Relaxed point defects in Mg2HfTa3N6 (P63/mcm)

Each is one defect in a periodic cell, named by the atoms that it adds and removes. Nearby atoms may have rearranged, and its site needn't be the most stable one. Unless it was free, the lattice is the bulk crystal's, which may come from another functional.

One N vacancy (Hf8Mg16N47Ta24), relaxed in r2SCAN:
95
Lattice="-10.5029 0 0 5.2515 -9.0958 0 0 0 10.5299" pbc="T T T"
Mg -5.251 -6.063 0.002
Hf -2.624 -4.547 -0.001
Hf 2.627 -4.549 -0.001
Mg 0.001 -3.033 0.002
Hf -5.246 0 0.008
N -4.374 -7.584 1.306
N 0.877 -7.58 1.305
N -1.752 -6.064 1.305
N 3.5 -6.063 1.304
N -4.376 -4.549 1.305
N 0.876 -4.546 1.305
N -7.004 -3.032 1.305
N -1.751 -3.033 1.304
N -9.626 -1.512 1.306
N -4.374 -1.515 1.305
N -7.002 0 1.307
N -1.745 0 1.307
Ta -6.143 -7.548 2.63
Ta -0.893 -7.549 2.633
Ta -3.519 -6.095 2.633
Ta 1.732 -6.095 2.632
Ta -6.09 -4.549 2.633
Ta -0.839 -4.547 2.633
Ta -3.519 -3.001 2.632
Ta 1.732 -3.001 2.633
Ta -6.145 -1.547 2.633
Ta -0.892 -1.548 2.63
Ta -8.718 0 2.637
Ta -3.472 0 2.633
N -4.373 -7.58 3.971
N 0.874 -7.579 3.96
N -1.749 -6.059 3.959
N 3.497 -6.062 3.958
N -4.377 -4.548 3.959
N 0.875 -4.548 3.959
N -7.001 -3.037 3.959
N -1.755 -3.034 3.958
N -9.624 -1.515 3.971
N -4.378 -1.517 3.96
N -7.009 0 3.97
N -1.761 0 3.967
Mg -2.611 -7.543 5.247
Mg -7.863 -1.553 5.247
Hf -0.072 0 5.197
Mg 2.61 -7.568 5.273
Mg -5.253 -6.064 5.265
Mg -0.001 -6.061 5.265
Hf 2.624 -4.553 5.268
Hf -2.627 -4.543 5.268
Mg -5.252 -3.035 5.265
Mg -0.002 -3.032 5.265
Mg -2.642 -1.528 5.273
Hf -5.254 0 5.26
N -6.121 -7.571 6.555
N -0.882 -7.589 6.571
N -3.508 -6.067 6.568
N 1.745 -6.063 6.57
N -0.88 -4.554 6.568
N -6.131 -4.542 6.568
N -3.507 -3.033 6.57
N 1.743 -3.028 6.568
N -6.133 -1.506 6.571
N -0.869 -1.525 6.555
N -3.499 0 6.565
Ta 0.897 -7.556 7.897
Ta -4.37 -7.542 7.901
Ta -6.984 -6.092 7.893
Ta -1.748 -6.111 7.892
Ta 0.832 -4.553 7.895
Ta -4.42 -4.543 7.895
Ta -6.999 -2.985 7.892
Ta -1.732 -3.004 7.893
Ta 0.881 -1.553 7.901
Ta -4.354 -1.539 7.897
Ta -7.008 0 7.911
Ta -1.761 0 7.882
N -6.122 -7.579 9.223
N -0.877 -7.587 9.228
N -3.505 -6.068 9.226
N 1.75 -6.063 9.222
N -0.88 -4.551 9.222
N -6.131 -4.545 9.222
N -3.501 -3.033 9.222
N 1.747 -3.028 9.226
N -6.128 -1.509 9.228
N -0.87 -1.516 9.223
N -8.75 0 9.209
N -3.493 0 9.222
Mg -2.627 -7.584 10.528
Mg 2.63 -7.584 10.526
Mg 0 -6.064 10.529
Mg -5.252 -3.032 10.529
Mg -7.879 -1.512 10.528
Mg -2.622 -1.512 10.526
Hf -10.491 0 10.517
